Relaxed structures: Rb4Li2BiSb

A uniaxial stress strained Rb4Li2BiSb along [001]. Positive strain is tensile. Indices refer to the conventional cell of the ordered crystal (Amm2). The atoms and the rest of the lattice relaxed, so that the only stress is the imposed one.

Rb4Li2BiSb (Amm2), relaxed in HSE12 (our DFT code):
{"group": "Amm2", "cell": {"a": 6.561, "b": 11.16, "c": 8.85}, "sites": [["Bi", "2a", 0, 0, 0.7576], ["Li", "4c", 0.254, 0, 0.0042], ["Rb", "4d", 0, 0.1662, 0.3606], ["Rb", "4e", 0.5, 0.1695, 0.6333], ["Sb", "2b", 0.5, 0, 0.2461]]}

Rb4Li2BiSb (Amm2), relaxed in rev-vdW-DF2 (CP2K):
{"group": "Amm2", "cell": {"a": 6.606, "b": 11.203, "c": 8.904}, "sites": [["Bi", "2a", 0, 0, 0.7541], ["Li", "4c", 0.2546, 0, 0.0051], ["Rb", "4d", 0, 0.167, 0.36], ["Rb", "4e", 0.5, 0.1706, 0.6333], ["Sb", "2b", 0.5, 0, 0.2491]]}

Rb4Li2BiSb (Amm2), -3% uniaxial strain along [001], relaxed in HSE06 (our DFT code):
{"group": "Amm2", "cell": {"a": 6.681, "b": 11.201, "c": 8.588}, "sites": [["Bi", "2a", 0, 0, 0.7559], ["Li", "4c", 0.2545, 0, 0.0041], ["Rb", "4d", 0, 0.166, 0.3575], ["Rb", "4e", 0.5, 0.1693, 0.6364], ["Sb", "2b", 0.5, 0, 0.2482]]}

Rb4Li2BiSb (Amm2), -3% uniaxial strain along [001], relaxed in PBEsol (our DFT code):
{"group": "Amm2", "cell": {"a": 6.582, "b": 11.054, "c": 8.502}, "sites": [["Bi", "2a", 0, 0, 0.7517], ["Li", "4c", 0.2545, 0, 0.0041], ["Rb", "4d", 0, 0.1666, 0.3573], ["Rb", "4e", 0.5, 0.1699, 0.6366], ["Sb", "2b", 0.5, 0, 0.2523]]}

Rb4Li2BiSb (Amm2), -3% uniaxial strain along [001], relaxed in r2SCAN (our DFT code):
{"group": "Amm2", "cell": {"a": 6.675, "b": 11.182, "c": 8.599}, "sites": [["Bi", "2a", 0, 0, 0.7558], ["Li", "4c", 0.2543, 0, 0.004], ["Rb", "4d", 0, 0.1653, 0.3585], ["Rb", "4e", 0.5, 0.1687, 0.6355], ["Sb", "2b", 0.5, 0, 0.2482]]}

Rb4Li2BiSb (Amm2), -3% uniaxial strain along [001], relaxed in HSE12 (our DFT code):
{"group": "Amm2", "cell": {"a": 6.671, "b": 11.186, "c": 8.585}, "sites": [["Bi", "2a", 0, 0, 0.756], ["Li", "4c", 0.2544, 0, 0.0041], ["Rb", "4d", 0, 0.1658, 0.3578], ["Rb", "4e", 0.5, 0.1691, 0.636], ["Sb", "2b", 0.5, 0, 0.248]]}

Rb4Li2BiSb (Amm2), -3% uniaxial strain along [001], relaxed in rev-vdW-DF2 (CP2K):
{"group": "Amm2", "cell": {"a": 6.712, "b": 11.234, "c": 8.638}, "sites": [["Bi", "2a", 0, 0, 0.7526], ["Li", "4c", 0.2551, 0, 0.005], ["Rb", "4d", 0, 0.1667, 0.3568], ["Rb", "4e", 0.5, 0.1703, 0.6364], ["Sb", "2b", 0.5, 0, 0.2512]]}

Rb4Li2BiSb (Amm2), -1.5% uniaxial strain along [001], relaxed in HSE06 (our DFT code):
{"group": "Amm2", "cell": {"a": 6.623, "b": 11.187, "c": 8.721}, "sites": [["Bi", "2a", 0, 0, 0.7566], ["Li", "4c", 0.2543, 0, 0.0042], ["Rb", "4d", 0, 0.1662, 0.359], ["Rb", "4e", 0.5, 0.1695, 0.6348], ["Sb", "2b", 0.5, 0, 0.2473]]}

Rb4Li2BiSb (Amm2), -1.5% uniaxial strain along [001], relaxed in PBEsol (our DFT code):
{"group": "Amm2", "cell": {"a": 6.527, "b": 11.038, "c": 8.633}, "sites": [["Bi", "2a", 0, 0, 0.7525], ["Li", "4c", 0.2543, 0, 0.0042], ["Rb", "4d", 0, 0.1667, 0.359], ["Rb", "4e", 0.5, 0.1701, 0.6349], ["Sb", "2b", 0.5, 0, 0.2513]]}

Rb4Li2BiSb (Amm2), -1.5% uniaxial strain along [001], relaxed in r2SCAN (our DFT code):
{"group": "Amm2", "cell": {"a": 6.618, "b": 11.166, "c": 8.731}, "sites": [["Bi", "2a", 0, 0, 0.7565], ["Li", "4c", 0.2541, 0, 0.0041], ["Rb", "4d", 0, 0.1655, 0.3603], ["Rb", "4e", 0.5, 0.1689, 0.6337], ["Sb", "2b", 0.5, 0, 0.2474]]}

Rb4Li2BiSb (Amm2), -1.5% uniaxial strain along [001], relaxed in HSE12 (our DFT code):
{"group": "Amm2", "cell": {"a": 6.614, "b": 11.172, "c": 8.718}, "sites": [["Bi", "2a", 0, 0, 0.7568], ["Li", "4c", 0.2542, 0, 0.0042], ["Rb", "4d", 0, 0.166, 0.3594], ["Rb", "4e", 0.5, 0.1693, 0.6345], ["Sb", "2b", 0.5, 0, 0.2471]]}

Rb4Li2BiSb (Amm2), -1.5% uniaxial strain along [001], relaxed in rev-vdW-DF2 (CP2K):
{"group": "Amm2", "cell": {"a": 6.657, "b": 11.217, "c": 8.771}, "sites": [["Bi", "2a", 0, 0, 0.7533], ["Li", "4c", 0.2549, 0, 0.0051], ["Rb", "4d", 0, 0.1669, 0.3586], ["Rb", "4e", 0.5, 0.1704, 0.6346], ["Sb", "2b", 0.5, 0, 0.2502]]}

Rb4Li2BiSb (Amm2), +1.5% uniaxial strain along [001], relaxed in HSE06 (our DFT code):
{"group": "Amm2", "cell": {"a": 6.52, "b": 11.165, "c": 8.986}, "sites": [["Bi", "2a", 0, 0, 0.7585], ["Li", "4c", 0.2539, 0, 0.0043], ["Rb", "4d", 0, 0.1666, 0.361], ["Rb", "4e", 0.5, 0.1699, 0.6329], ["Sb", "2b", 0.5, 0, 0.245]]}

Rb4Li2BiSb (Amm2), +1.5% uniaxial strain along [001], relaxed in PBEsol (our DFT code):
{"group": "Amm2", "cell": {"a": 6.429, "b": 11.012, "c": 8.896}, "sites": [["Bi", "2a", 0, 0, 0.7545], ["Li", "4c", 0.2539, 0, 0.0043], ["Rb", "4d", 0, 0.167, 0.3614], ["Rb", "4e", 0.5, 0.1704, 0.6326], ["Sb", "2b", 0.5, 0, 0.2489]]}

Rb4Li2BiSb (Amm2), +1.5% uniaxial strain along [001], relaxed in r2SCAN (our DFT code):
{"group": "Amm2", "cell": {"a": 6.514, "b": 11.143, "c": 8.997}, "sites": [["Bi", "2a", 0, 0, 0.7582], ["Li", "4c", 0.2537, 0, 0.0042], ["Rb", "4d", 0, 0.1659, 0.3627], ["Rb", "4e", 0.5, 0.1692, 0.6313], ["Sb", "2b", 0.5, 0, 0.2453]]}

Rb4Li2BiSb (Amm2), +1.5% uniaxial strain along [001], relaxed in HSE12 (our DFT code):
{"group": "Amm2", "cell": {"a": 6.511, "b": 11.15, "c": 8.983}, "sites": [["Bi", "2a", 0, 0, 0.7586], ["Li", "4c", 0.2539, 0, 0.0043], ["Rb", "4d", 0, 0.1664, 0.3614], ["Rb", "4e", 0.5, 0.1697, 0.6326], ["Sb", "2b", 0.5, 0, 0.2449]]}

Rb4Li2BiSb (Amm2), +1.5% uniaxial strain along [001], relaxed in rev-vdW-DF2 (CP2K):
{"group": "Amm2", "cell": {"a": 6.557, "b": 11.19, "c": 9.039}, "sites": [["Bi", "2a", 0, 0, 0.7551], ["Li", "4c", 0.2543, 0, 0.0052], ["Rb", "4d", 0, 0.1672, 0.3611], ["Rb", "4e", 0.5, 0.1708, 0.6322], ["Sb", "2b", 0.5, 0, 0.2478]]}

Rb4Li2BiSb (Amm2), +3% uniaxial strain along [001], relaxed in HSE06 (our DFT code):
{"group": "Amm2", "cell": {"a": 6.474, "b": 11.157, "c": 9.119}, "sites": [["Bi", "2a", 0, 0, 0.7597], ["Li", "4c", 0.2538, 0, 0.0043], ["Rb", "4d", 0, 0.1668, 0.3614], ["Rb", "4e", 0.5, 0.1701, 0.6326], ["Sb", "2b", 0.5, 0, 0.2437]]}

Rb4Li2BiSb (Amm2), +3% uniaxial strain along [001], relaxed in PBEsol (our DFT code):
{"group": "Amm2", "cell": {"a": 6.385, "b": 11.002, "c": 9.028}, "sites": [["Bi", "2a", 0, 0, 0.7557], ["Li", "4c", 0.2537, 0, 0.0044], ["Rb", "4d", 0, 0.1672, 0.362], ["Rb", "4e", 0.5, 0.1706, 0.6321], ["Sb", "2b", 0.5, 0, 0.2475]]}

Rb4Li2BiSb (Amm2), +3% uniaxial strain along [001], relaxed in r2SCAN (our DFT code):
{"group": "Amm2", "cell": {"a": 6.468, "b": 11.133, "c": 9.13}, "sites": [["Bi", "2a", 0, 0, 0.7593], ["Li", "4c", 0.2536, 0, 0.0043], ["Rb", "4d", 0, 0.1661, 0.3633], ["Rb", "4e", 0.5, 0.1694, 0.6308], ["Sb", "2b", 0.5, 0, 0.244]]}

Rb4Li2BiSb (Amm2), +3% uniaxial strain along [001], relaxed in HSE12 (our DFT code):
{"group": "Amm2", "cell": {"a": 6.464, "b": 11.142, "c": 9.116}, "sites": [["Bi", "2a", 0, 0, 0.7598], ["Li", "4c", 0.2537, 0, 0.0043], ["Rb", "4d", 0, 0.1666, 0.3617], ["Rb", "4e", 0.5, 0.1699, 0.6323], ["Sb", "2b", 0.5, 0, 0.2435]]}

Rb4Li2BiSb (Amm2), +3% uniaxial strain along [001], relaxed in rev-vdW-DF2 (CP2K):
{"group": "Amm2", "cell": {"a": 6.512, "b": 11.179, "c": 9.172}, "sites": [["Bi", "2a", 0, 0, 0.7562], ["Li", "4c", 0.2541, 0, 0.0052], ["Rb", "4d", 0, 0.1673, 0.3619], ["Rb", "4e", 0.5, 0.171, 0.6316], ["Sb", "2b", 0.5, 0, 0.2465]]}

Rb4Li2BiSb (Amm2), +3% uniaxial strain along [001], other dimensions held, relaxed in HSE06 (our DFT code):
{"group": "Amm2", "cell": {"a": 6.57, "b": 11.175, "c": 9.119}, "sites": [["Bi", "2a", 0, 0, 0.7605], ["Li", "4c", 0.254, 0, 0.0044], ["Rb", "4d", 0, 0.1667, 0.3608], ["Rb", "4e", 0.5, 0.17, 0.633], ["Sb", "2b", 0.5, 0, 0.243]]}

Rb4Li2BiSb (Amm2), +3% uniaxial strain along [001], other dimensions held, relaxed in PBEsol (our DFT code):
{"group": "Amm2", "cell": {"a": 6.477, "b": 11.024, "c": 9.028}, "sites": [["Bi", "2a", 0, 0, 0.7564], ["Li", "4c", 0.2539, 0, 0.0044], ["Rb", "4d", 0, 0.1671, 0.3614], ["Rb", "4e", 0.5, 0.1704, 0.6326], ["Sb", "2b", 0.5, 0, 0.2468]]}

Rb4Li2BiSb (Amm2), +3% uniaxial strain along [001], other dimensions held, relaxed in r2SCAN (our DFT code):
{"group": "Amm2", "cell": {"a": 6.564, "b": 11.153, "c": 9.13}, "sites": [["Bi", "2a", 0, 0, 0.7601], ["Li", "4c", 0.2538, 0, 0.0043], ["Rb", "4d", 0, 0.1659, 0.3626], ["Rb", "4e", 0.5, 0.1692, 0.6314], ["Sb", "2b", 0.5, 0, 0.2434]]}

Rb4Li2BiSb (Amm2), +3% uniaxial strain along [001], other dimensions held, relaxed in HSE12 (our DFT code):
{"group": "Amm2", "cell": {"a": 6.561, "b": 11.16, "c": 9.116}, "sites": [["Bi", "2a", 0, 0, 0.7606], ["Li", "4c", 0.2539, 0, 0.0044], ["Rb", "4d", 0, 0.1666, 0.3612], ["Rb", "4e", 0.5, 0.1698, 0.6327], ["Sb", "2b", 0.5, 0, 0.2429]]}

Rb4Li2BiSb (Amm2), +3% uniaxial strain along [001], other dimensions held, relaxed in rev-vdW-DF2 (CP2K):
{"group": "Amm2", "cell": {"a": 6.605, "b": 11.204, "c": 9.172}, "sites": [["Bi", "2a", 0, 0, 0.7568], ["Li", "4c", 0.2542, 0, 0.0052], ["Rb", "4d", 0, 0.1672, 0.3613], ["Rb", "4e", 0.5, 0.1708, 0.6322], ["Sb", "2b", 0.5, 0, 0.2459]]}
